Relaxed structures from a DFT study of AlBr3 adsorbed on hydroxylated α-Al2O3(0001), with 15.3 bridging OH per nm²

They can include metastable forms and reference structures, such as a clean host or a free molecule. Learned potentials proposed many of the starting structures, and made any amorphous part.

The free adsorbate (AlBr3), relaxed in r2SCAN+rVV10:
4
AlBr3
Al 0 0.001 0.001
Br -2.114 -0.688 -0.039
Br 1.151 -0.052 1.902
Br 0.963 0.738 -1.863
